Relaxed structures from a DFT study of C on Si's site in SiC (F-43m)

They can include metastable forms and reference structures, such as a clean host or a free molecule. Learned potentials proposed many of the starting structures, and made any amorphous part.

A periodic cell (C129Si127), relaxed in HSE06:
256
Lattice="-8.6976 8.6976 8.6976 8.6976 -8.6976 8.6976 8.6976 8.6976 -8.6976" pbc="T T T"
C 7.736 7.736 -7.737
Si 8.712 6.562 -6.563
Si 6.562 8.712 -6.563
C 7.616 5.464 -5.464
C 5.464 7.617 -5.464
Si 4.352 4.352 -4.352
Si 8.7 4.362 -4.362
Si 6.53 6.53 -4.359
Si 4.362 8.7 -4.362
C 3.263 3.263 -3.264
C 7.611 3.27 -3.271
C 11.966 3.257 -3.257
C 5.44 5.44 -3.268
C 9.786 5.436 -3.262
C 3.27 7.611 -3.271
C 7.611 7.611 -3.262
C 5.436 9.786 -3.262
C 3.257 11.966 -3.257
Si 4.347 2.174 -2.175
Si 8.697 2.178 -2.179
Si 13.057 2.167 -2.168
Si 2.174 4.347 -2.175
Si 10.875 4.346 -2.175
Si 6.523 4.351 -2.178
Si 4.351 6.523 -2.178
Si 8.698 6.523 -2.175
Si 2.178 8.698 -2.179
Si 6.523 8.698 -2.175
Si 4.346 10.875 -2.175
Si 2.167 13.057 -2.168
C 3.262 1.088 -1.088
C 7.611 1.089 -1.089
C 11.959 1.086 -1.086
C 1.088 3.262 -1.088
C 5.435 3.261 -1.089
C 9.785 3.262 -1.088
C 3.261 5.435 -1.089
C 7.61 5.435 -1.087
C 1.089 7.611 -1.089
C 5.435 7.61 -1.087
C 3.262 9.785 -1.088
C 1.086 11.96 -1.086
C 0 0 0
Si 4.347 0 0
Si 8.697 0 0
Si 13.048 0 0
Si 2.135 2.135 -0.014
Si 6.523 2.174 -0.001
Si 10.872 2.174 0.001
Si 0 4.347 0
Si 4.335 4.335 -0.003
Si 8.697 4.349 0
Si 2.174 6.523 -0.001
Si 6.519 6.519 0
Si 0 8.697 0
Si 4.348 8.697 0
Si 2.174 10.872 0.001
Si 0 13.048 0
C 0.961 0.961 0.961
C 3.262 -1.088 1.088
C 7.611 -1.09 1.089
C 11.959 -1.086 1.086
C 5.435 1.086 1.086
C 9.784 1.089 1.089
C 14.133 1.088 1.088
C 3.233 3.233 1.081
C -1.088 3.262 1.088
C 7.61 3.262 1.088
C 11.96 3.261 1.089
C 1.086 5.435 1.086
C 5.427 5.427 1.086
C 9.785 5.435 1.087
C -1.09 7.611 1.089
C 3.262 7.61 1.088
C 7.608 7.608 1.087
C 1.089 9.784 1.089
C 5.435 9.785 1.087
C -1.086 11.96 1.086
C 3.261 11.96 1.089
C 1.088 14.133 1.088
Si 2.135 -0.015 2.135
Si -0.015 2.135 2.135
Si 4.347 -2.175 2.175
Si 8.697 -2.179 2.179
Si 13.057 -2.168 2.168
Si 6.523 -0.001 2.175
Si 10.872 0 2.175
Si 4.338 2.167 2.168
Si 8.697 2.178 2.179
Si 13.048 2.174 2.175
Si -2.175 4.347 2.175
Si 2.167 4.338 2.168
Si 6.52 4.346 2.175
Si 10.872 4.351 2.178
Si -0.001 6.523 2.175
Si 4.346 6.52 2.174
Si 8.697 6.523 2.175
Si -2.179 8.698 2.179
Si 2.178 8.697 2.179
Si 6.523 8.697 2.175
Si 0 10.872 2.175
Si 4.351 10.872 2.178
Si 2.174 13.048 2.175
Si -2.168 13.057 2.168
C 3.233 1.081 3.234
C 1.08 3.233 3.234
C 3.263 -3.264 3.263
C 7.611 -3.271 3.27
C 11.966 -3.257 3.257
C 1.088 -1.088 3.262
C 5.435 -1.089 3.261
C 9.785 -1.088 3.262
C -1.088 1.088 3.262
C 7.61 1.087 3.262
C 11.96 1.089 3.261
C -3.264 3.263 3.263
C 5.429 3.257 3.257
C 9.784 3.27 3.271
C -1.089 5.435 3.261
C 3.257 5.429 3.257
C 7.608 5.436 3.262
C -3.271 7.611 3.271
C 1.087 7.61 3.262
C 5.436 7.608 3.262
C -1.088 9.785 3.262
C 3.27 9.784 3.271
C -3.257 11.966 3.257
C 1.089 11.96 3.261
Si 2.174 -2.175 4.347
Si 10.875 -2.175 4.346
Si 0 0 4.347
Si 4.335 -0.003 4.335
Si 8.697 0 4.349
Si -2.175 2.174 4.347
Si 2.167 2.167 4.338
Si 6.52 2.174 4.346
Si -0.003 4.335 4.335
Si 4.345 4.345 4.346
Si 2.174 6.52 4.346
Si 0 8.697 4.349
Si -2.175 10.875 4.346
Si 4.352 -4.352 4.352
Si 8.7 -4.362 4.362
Si 6.523 -2.178 4.352
Si 10.872 2.177 4.352
Si -4.352 4.352 4.352
Si 8.695 4.362 4.362
Si -2.178 6.523 4.352
Si 6.523 6.523 4.35
Si -4.363 8.7 4.362
Si 4.362 8.695 4.362
Si 2.177 10.872 4.352
C 5.44 -3.269 5.441
C 9.786 -3.263 5.436
C 3.261 -1.089 5.435
C 7.61 -1.088 5.436
C 1.086 1.086 5.435
C 5.427 1.086 5.427
C 9.785 1.087 5.436
C -1.089 3.261 5.435
C 3.257 3.257 5.429
C 7.608 3.262 5.436
C -3.269 5.44 5.441
C 1.086 5.427 5.427
C 5.434 5.434 5.434
C -1.088 7.61 5.436
C 3.262 7.608 5.436
C 7.609 7.609 5.436
C -3.263 9.786 5.436
C 1.087 9.785 5.436
C 7.616 -5.464 5.464
C 9.778 5.464 5.464
C -5.464 7.616 5.464
C 5.464 9.778 5.464
Si 6.53 -4.36 6.53
Si 4.351 -2.178 6.523
Si 8.698 -2.175 6.523
Si 2.174 -0.001 6.523
Si 6.519 0 6.519
Si -0.001 2.174 6.523
Si 4.346 2.174 6.52
Si 8.697 2.174 6.523
Si 2.174 4.346 6.52
Si -2.178 4.351 6.523
Si 6.523 4.35 6.523
Si -4.36 6.53 6.53
Si -0.001 6.519 6.519
Si 4.35 6.523 6.523
Si -2.175 8.698 6.523
Si 2.174 8.697 6.523
Si 8.712 -6.563 6.563
Si 8.683 6.562 6.563
Si -6.563 8.712 6.563
Si 6.562 8.683 6.563
C 5.464 -5.464 7.617
C 3.27 -3.271 7.611
C 7.611 -3.262 7.612
C 1.089 -1.09 7.611
C 5.435 -1.088 7.61
C -1.09 1.089 7.611
C 3.262 1.087 7.61
C 7.608 1.086 7.608
C -3.271 3.27 7.611
C 1.087 3.262 7.61
C 5.436 3.262 7.609
C -1.088 5.435 7.61
C 3.262 5.436 7.609
C 7.609 5.435 7.61
C -5.464 5.464 7.617
C -3.263 7.611 7.612
C 1.086 7.608 7.608
C 5.435 7.609 7.61
C 7.736 -7.737 7.737
C -7.737 7.736 7.737
Si 6.562 -6.563 8.712
Si 4.362 -4.362 8.7
Si 2.178 -2.179 8.698
Si 6.523 -2.175 8.698
Si 0 0 8.698
Si 4.348 0 8.698
Si -2.179 2.178 8.698
Si 2.178 2.178 8.697
Si 6.523 2.174 8.697
Si 0 4.349 8.698
Si -4.363 4.362 8.7
Si 4.362 4.362 8.695
Si -2.175 6.523 8.698
Si 2.174 6.523 8.697
Si -6.563 6.562 8.712
Si 6.562 6.562 8.683
C 5.436 -3.263 9.787
C 3.262 -1.088 9.785
C 1.089 1.089 9.784
C 5.435 1.087 9.785
C -1.088 3.262 9.785
C 3.27 3.27 9.784
C -3.263 5.436 9.787
C 1.087 5.435 9.785
C 5.464 5.464 9.778
Si 4.346 -2.175 10.875
Si 2.174 0 10.872
Si 0 2.174 10.872
Si 4.351 2.177 10.872
Si -2.175 4.346 10.875
Si 2.177 4.351 10.872
C 3.257 -3.257 11.966
C 1.086 -1.086 11.96
C -1.086 1.086 11.96
C 3.261 1.089 11.96
C -3.257 3.257 11.966
C 1.089 3.261 11.96
Si 0 0 13.048
Si 2.174 2.174 13.048
Si 2.167 -2.168 13.057
Si -2.168 2.167 13.057
C 1.088 1.088 14.133

A periodic cell (C129Si127), relaxed in DD-r2SCAN (15.3% exact exchange):
256
Lattice="-8.6887 8.6887 8.6887 8.6887 -8.6887 8.6887 8.6887 8.6887 -8.6887" pbc="T T T"
C 7.723 7.723 -7.723
Si 8.703 6.554 -6.554
Si 6.554 8.704 -6.554
C 7.608 5.457 -5.457
C 5.457 7.609 -5.457
Si 8.691 4.357 -4.357
Si 6.523 6.523 -4.354
Si 4.356 8.691 -4.357
Si 4.347 4.348 -4.347
C 3.26 3.26 -3.26
C 7.603 3.267 -3.266
C 11.953 3.254 -3.253
C 5.434 5.435 -3.265
C 9.776 5.431 -3.259
C 3.266 7.603 -3.266
C 7.603 7.604 -3.259
C 5.43 9.777 -3.259
C 3.253 11.954 -3.253
Si 4.342 2.173 -2.172
Si 8.688 2.176 -2.176
Si 13.043 2.165 -2.165
Si 2.172 4.343 -2.172
Si 6.516 4.347 -2.175
Si 10.863 4.342 -2.172
Si 4.347 6.516 -2.175
Si 8.689 6.516 -2.172
Si 2.176 8.689 -2.176
Si 6.516 8.689 -2.172
Si 4.341 10.864 -2.172
Si 2.165 13.043 -2.165
C 3.258 1.087 -1.087
C 7.602 1.088 -1.088
C 11.947 1.085 -1.085
C 1.086 3.259 -1.087
C 5.429 3.258 -1.088
C 9.774 3.259 -1.086
C 3.257 5.43 -1.088
C 7.602 5.43 -1.086
C 1.088 7.603 -1.088
C 5.43 7.602 -1.086
C 3.258 9.775 -1.086
C 1.084 11.948 -1.085
C -0.001 0 0
Si 4.342 0 0
Si 8.688 0 0
Si 13.034 0 0
Si 2.134 2.134 -0.015
Si 6.516 2.172 0
Si 10.86 2.172 0.001
Si -0.001 4.343 0
Si 4.331 4.332 -0.002
Si 8.688 4.344 0
Si 2.172 6.516 0
Si 6.512 6.513 0
Si -0.001 8.689 0
Si 4.344 8.689 0
Si 2.172 10.861 0.001
Si -0.001 13.035 0
C 0.965 0.965 0.966
C 3.258 -1.087 1.087
C 7.602 -1.088 1.088
C 11.947 -1.085 1.085
C 5.429 1.085 1.085
C 9.774 1.088 1.088
C 14.118 1.087 1.087
C 3.231 3.231 1.08
C -1.088 3.259 1.087
C 7.602 3.259 1.087
C 11.947 3.258 1.088
C 1.084 5.43 1.085
C 5.421 5.422 1.086
C 9.775 5.43 1.087
C -1.089 7.603 1.088
C 3.258 7.602 1.087
C 7.6 7.601 1.086
C 1.087 9.774 1.088
C 5.43 9.775 1.087
C -1.085 11.948 1.085
C 3.257 11.948 1.088
C 1.086 14.118 1.087
Si 2.134 -0.015 2.135
Si -0.016 2.134 2.135
Si 4.342 -2.173 2.173
Si 8.688 -2.176 2.176
Si 13.043 -2.165 2.166
Si 6.516 -0.001 2.173
Si 10.86 0.001 2.173
Si 4.333 2.165 2.166
Si 8.688 2.176 2.176
Si 13.034 2.173 2.173
Si -2.173 4.343 2.173
Si 2.165 4.334 2.166
Si 6.513 4.342 2.172
Si 10.86 4.347 2.175
Si -0.001 6.516 2.173
Si 4.341 6.513 2.172
Si 8.687 6.516 2.173
Si -2.177 8.689 2.176
Si 2.176 8.688 2.176
Si 6.516 8.688 2.173
Si 0 10.861 2.173
Si 4.347 10.861 2.176
Si -2.166 13.043 2.166
Si 2.172 13.034 2.173
C 3.231 1.08 3.232
C 1.079 3.231 3.232
C 3.26 -3.26 3.26
C 7.603 -3.267 3.267
C 11.953 -3.254 3.254
C 1.086 -1.087 3.259
C 5.429 -1.088 3.258
C 9.774 -1.086 3.259
C -1.088 1.087 3.259
C 7.602 1.086 3.259
C 11.947 1.088 3.258
C -3.261 3.26 3.26
C 5.423 3.254 3.254
C 9.773 3.267 3.267
C -1.089 5.43 3.258
C 3.253 5.424 3.254
C 7.6 5.431 3.259
C -3.267 7.603 3.267
C 1.086 7.602 3.259
C 5.43 7.601 3.259
C -1.087 9.775 3.259
C 3.266 9.774 3.267
C 1.087 11.948 3.258
C -3.254 11.954 3.254
Si 4.347 -4.347 4.348
Si 2.172 -2.173 4.343
Si 6.516 -2.175 4.347
Si 10.863 -2.172 4.342
Si -0.001 0 4.343
Si 4.331 -0.003 4.332
Si 8.688 0 4.345
Si -2.173 2.173 4.343
Si 2.165 2.165 4.334
Si 6.513 2.172 4.342
Si 10.86 2.175 4.347
Si -4.348 4.347 4.348
Si -0.003 4.332 4.332
Si 4.341 4.341 4.341
Si -2.176 6.516 4.347
Si 2.172 6.513 4.342
Si 6.515 6.516 4.346
Si -0.001 8.689 4.345
Si -2.173 10.864 4.342
Si 2.175 10.861 4.347
Si 8.691 -4.357 4.357
Si 8.685 4.357 4.357
Si -4.358 8.691 4.357
Si 4.356 8.686 4.357
C 5.434 -3.265 5.435
C 9.776 -3.259 5.431
C 3.257 -1.088 5.43
C 7.602 -1.086 5.43
C 1.084 1.085 5.43
C 5.421 1.085 5.422
C 9.775 1.086 5.43
C -1.089 3.258 5.43
C 3.253 3.254 5.424
C 7.6 3.259 5.431
C -3.265 5.435 5.435
C 1.085 5.422 5.422
C 5.428 5.428 5.429
C -1.087 7.602 5.43
C 3.258 7.601 5.431
C 7.601 7.602 5.43
C -3.26 9.777 5.431
C 1.086 9.775 5.43
C 7.608 -5.457 5.458
C 9.768 5.457 5.458
C -5.458 7.609 5.458
C 5.457 9.769 5.458
Si 6.523 -4.355 6.523
Si 4.347 -2.175 6.517
Si 8.689 -2.172 6.517
Si 2.172 -0.001 6.517
Si 6.512 0 6.513
Si -0.001 2.172 6.516
Si 4.341 2.172 6.514
Si 8.687 2.172 6.517
Si -2.176 4.347 6.517
Si 2.172 4.342 6.514
Si 6.515 4.346 6.516
Si -4.355 6.523 6.523
Si -0.001 6.513 6.513
Si 4.345 6.516 6.516
Si -2.173 8.689 6.517
Si 2.172 8.688 6.517
Si 8.703 -6.554 6.554
Si 8.673 6.554 6.554
Si -6.555 8.704 6.554
Si 6.554 8.674 6.554
C 5.457 -5.457 7.609
C 3.266 -3.267 7.603
C 7.603 -3.259 7.604
C 1.087 -1.088 7.603
C 5.43 -1.086 7.602
C -1.089 1.088 7.603
C 3.258 1.086 7.603
C 7.6 1.086 7.601
C -3.267 3.267 7.603
C 1.086 3.259 7.603
C 5.43 3.259 7.601
C -1.087 5.43 7.602
C 3.258 5.431 7.601
C 7.601 5.43 7.602
C -5.458 5.457 7.609
C -3.259 7.604 7.604
C 1.085 7.601 7.601
C 5.429 7.602 7.602
C 7.723 -7.723 7.724
C -7.724 7.723 7.724
Si 6.554 -6.554 8.704
Si 4.356 -4.357 8.692
Si 2.176 -2.176 8.689
Si 6.516 -2.172 8.689
Si -0.001 0 8.689
Si 4.344 0 8.689
Si -2.177 2.176 8.689
Si 2.176 2.176 8.689
Si 6.516 2.172 8.688
Si -0.001 4.344 8.689
Si -4.358 4.357 8.692
Si 4.356 4.357 8.686
Si -2.173 6.516 8.689
Si 2.172 6.516 8.688
Si -6.555 6.554 8.704
Si 6.554 6.554 8.674
C 5.43 -3.259 9.777
C 3.258 -1.086 9.775
C 1.087 1.088 9.775
C 5.43 1.086 9.775
C -1.087 3.259 9.775
C 3.266 3.267 9.774
C -3.26 5.431 9.777
C 1.086 5.43 9.775
C 5.457 5.457 9.769
Si 4.341 -2.172 10.864
Si 2.172 0.001 10.861
Si 0 2.172 10.861
Si 4.347 2.175 10.861
Si -2.173 4.342 10.864
Si 2.175 4.347 10.861
C 1.084 -1.085 11.948
C -1.085 1.085 11.948
C 3.257 1.088 11.948
C 1.087 3.258 11.948
C 3.253 -3.254 11.954
C -3.254 3.254 11.954
Si 2.165 -2.165 13.044
Si -0.001 0 13.035
Si -2.166 2.165 13.044
Si 2.172 2.173 13.035
C 1.086 1.087 14.119

A periodic cell (C129Si127), relaxed in r2SCAN:
256
Lattice="-8.7134 8.7134 8.7134 8.7134 -8.7134 8.7134 8.7134 8.7134 -8.7134" pbc="T T T"
C 7.743 7.744 -7.744
Si 8.728 6.572 -6.572
Si 6.572 8.728 -6.572
C 7.63 5.473 -5.472
C 5.472 7.63 -5.472
Si 4.359 4.36 -4.36
Si 8.716 4.369 -4.369
Si 6.541 6.542 -4.367
Si 4.369 8.716 -4.369
C 3.269 3.269 -3.269
C 7.624 3.276 -3.276
C 11.987 3.263 -3.263
C 9.804 5.446 -3.268
C 5.45 5.451 -3.274
C 3.275 7.625 -3.276
C 7.625 7.626 -3.268
C 5.446 9.805 -3.268
C 3.262 11.987 -3.263
Si 4.355 2.179 -2.179
Si 8.713 2.182 -2.182
Si 13.08 2.172 -2.171
Si 2.178 4.356 -2.179
Si 6.534 4.36 -2.181
Si 10.894 4.354 -2.178
Si 4.359 6.535 -2.181
Si 8.713 6.535 -2.178
Si 2.182 8.714 -2.182
Si 6.534 8.714 -2.178
Si 4.353 10.895 -2.178
Si 2.171 13.08 -2.171
C 3.268 1.09 -1.09
C 7.624 1.091 -1.091
C 11.981 1.088 -1.088
C 1.09 3.268 -1.09
C 5.445 3.267 -1.091
C 9.802 3.268 -1.089
C 3.267 5.445 -1.091
C 7.623 5.446 -1.089
C 1.091 7.625 -1.091
C 5.445 7.624 -1.089
C 3.267 9.803 -1.089
C 1.087 11.982 -1.088
C -0.001 0 0
Si 4.354 0 0
Si 8.713 0 0
Si 13.071 0 0
Si 2.14 2.141 -0.015
Si 6.534 2.178 0
Si 10.891 2.178 0.001
Si 4.344 4.344 -0.003
Si -0.001 4.355 0
Si 8.713 4.357 0
Si 2.178 6.535 0
Si 6.531 6.531 0
Si -0.001 8.713 0
Si 4.356 8.713 0
Si 2.178 10.892 0.001
Si -0.001 13.072 0
C 0.969 0.97 0.97
C 3.268 -1.09 1.09
C 7.624 -1.091 1.091
C 11.981 -1.088 1.088
C 5.445 1.088 1.088
C 9.802 1.091 1.091
C 14.158 1.09 1.09
C 3.24 3.241 1.083
C -1.091 3.268 1.09
C 7.623 3.268 1.09
C 11.981 3.267 1.091
C 1.087 5.445 1.088
C 5.437 5.438 1.089
C 9.802 5.446 1.09
C -1.092 7.625 1.091
C 3.267 7.624 1.09
C 7.622 7.622 1.089
C 1.091 9.802 1.091
C 5.445 9.803 1.09
C -1.088 11.982 1.088
C 3.267 11.982 1.091
C 1.09 14.159 1.09
Si 2.14 -0.015 2.141
Si -0.016 2.141 2.141
Si 4.355 -2.179 2.179
Si 8.713 -2.182 2.183
Si 13.08 -2.172 2.172
Si 6.534 -0.001 2.179
Si 10.891 0.001 2.179
Si 4.346 2.172 2.172
Si 8.713 2.182 2.182
Si 13.071 2.179 2.179
Si 2.171 4.346 2.172
Si -2.18 4.356 2.179
Si 6.531 4.354 2.179
Si 10.891 4.359 2.182
Si -0.001 6.535 2.179
Si 4.353 6.532 2.179
Si 8.712 6.535 2.179
Si -2.183 8.714 2.182
Si 2.182 8.713 2.183
Si 6.534 8.713 2.179
Si 0 10.892 2.179
Si 4.359 10.892 2.182
Si -2.172 13.08 2.172
Si 2.178 13.071 2.179
C 3.24 1.083 3.241
C 1.082 3.241 3.241
C 3.269 -3.269 3.27
C 7.624 -3.276 3.276
C 11.987 -3.263 3.263
C 1.09 -1.09 3.269
C 5.445 -1.091 3.268
C 9.802 -1.09 3.268
C -1.091 1.09 3.269
C 7.623 1.09 3.268
C 11.981 1.091 3.268
C -3.27 3.269 3.27
C 5.439 3.263 3.263
C 9.801 3.276 3.276
C -1.092 5.445 3.268
C 3.262 5.439 3.263
C 7.622 5.446 3.268
C -3.276 7.625 3.276
C 1.089 7.624 3.268
C 5.446 7.622 3.268
C -1.09 9.803 3.268
C 3.275 9.802 3.276
C -3.264 11.988 3.263
C 1.091 11.982 3.268
Si 4.344 -0.003 4.345
Si 2.171 2.172 4.347
Si -0.003 4.344 4.344
Si 4.359 -4.36 4.36
Si 8.716 -4.369 4.369
Si 2.178 -2.179 4.356
Si 6.534 -2.181 4.36
Si 10.894 -2.178 4.354
Si -0.001 0 4.355
Si 8.713 0 4.357
Si -2.18 2.179 4.356
Si 6.531 2.178 4.354
Si 10.891 2.181 4.36
Si -4.36 4.36 4.36
Si 4.353 4.354 4.354
Si 8.71 4.369 4.369
Si -2.182 6.535 4.36
Si 2.178 6.532 4.354
Si 6.534 6.534 4.358
Si -4.37 8.716 4.369
Si -0.001 8.713 4.357
Si 4.369 8.711 4.369
Si -2.179 10.895 4.354
Si 2.181 10.892 4.36
C 9.804 -3.268 5.446
C 3.267 -1.091 5.445
C 7.623 -1.089 5.446
C 1.087 1.088 5.445
C 5.437 1.088 5.438
C 9.802 1.089 5.446
C -1.092 3.267 5.445
C 3.262 3.263 5.44
C 7.622 3.268 5.446
C 1.088 5.438 5.438
C 5.443 5.444 5.444
C -1.09 7.624 5.446
C 3.268 7.622 5.446
C 7.623 7.623 5.445
C -3.269 9.805 5.446
C 1.089 9.803 5.446
C 7.63 -5.473 5.473
C 5.45 -3.274 5.451
C -3.275 5.45 5.451
C 9.796 5.473 5.473
C -5.473 7.63 5.473
C 5.472 9.796 5.473
Si 6.541 -4.367 6.542
Si 4.359 -2.181 6.535
Si 8.713 -2.179 6.535
Si 2.178 -0.001 6.535
Si 6.531 0 6.531
Si -0.001 2.178 6.535
Si 4.353 2.178 6.532
Si 8.712 2.179 6.535
Si -2.182 4.359 6.535
Si 2.178 4.354 6.532
Si 6.534 4.358 6.535
Si -4.368 6.542 6.542
Si -0.001 6.531 6.531
Si 4.357 6.534 6.535
Si -2.179 8.714 6.535
Si 2.178 8.713 6.535
Si 8.728 -6.572 6.573
Si 8.698 6.572 6.573
Si -6.573 8.728 6.573
Si 6.572 8.698 6.573
C 5.472 -5.473 7.631
C 3.275 -3.276 7.625
C 7.625 -3.268 7.626
C 1.091 -1.091 7.625
C 5.445 -1.089 7.624
C -1.092 1.091 7.625
C 3.267 1.09 7.624
C 7.622 1.089 7.622
C -3.276 3.276 7.625
C 1.089 3.268 7.624
C 5.446 3.268 7.623
C -1.09 5.446 7.624
C 3.268 5.446 7.623
C 7.623 5.445 7.623
C -5.473 5.473 7.631
C -3.269 7.626 7.626
C 1.088 7.622 7.622
C 5.445 7.623 7.623
C 7.743 -7.744 7.744
C -7.744 7.744 7.744
Si 6.572 -6.572 8.729
Si 4.369 -4.369 8.717
Si 2.182 -2.182 8.714
Si 6.534 -2.179 8.714
Si -0.001 0 8.714
Si 4.356 0 8.714
Si -2.183 2.182 8.714
Si 2.182 2.182 8.713
Si 6.534 2.179 8.713
Si -4.37 4.369 8.717
Si -0.001 4.357 8.714
Si 4.369 4.369 8.711
Si -2.179 6.535 8.714
Si 2.178 6.535 8.713
Si -6.573 6.572 8.729
Si 6.572 6.572 8.699
C 5.446 -3.268 9.805
C 3.267 -1.09 9.803
C 1.091 1.091 9.802
C 5.445 1.089 9.803
C -1.09 3.268 9.803
C 3.275 3.276 9.802
C -3.269 5.446 9.805
C 1.089 5.446 9.803
C 5.472 5.473 9.797
Si 4.353 -2.178 10.895
Si 2.178 0.001 10.892
Si 0 2.178 10.892
Si 4.359 2.181 10.892
Si -2.179 4.354 10.895
Si 2.181 4.36 10.892
C 3.262 -3.263 11.988
C 1.087 -1.088 11.982
C -1.088 1.088 11.982
C 3.267 1.091 11.982
C -3.263 3.263 11.988
C 1.091 3.267 11.982
Si 2.171 -2.172 13.081
Si -0.001 0 13.072
Si -2.172 2.172 13.081
Si 2.178 2.179 13.072
C 1.09 1.09 14.159
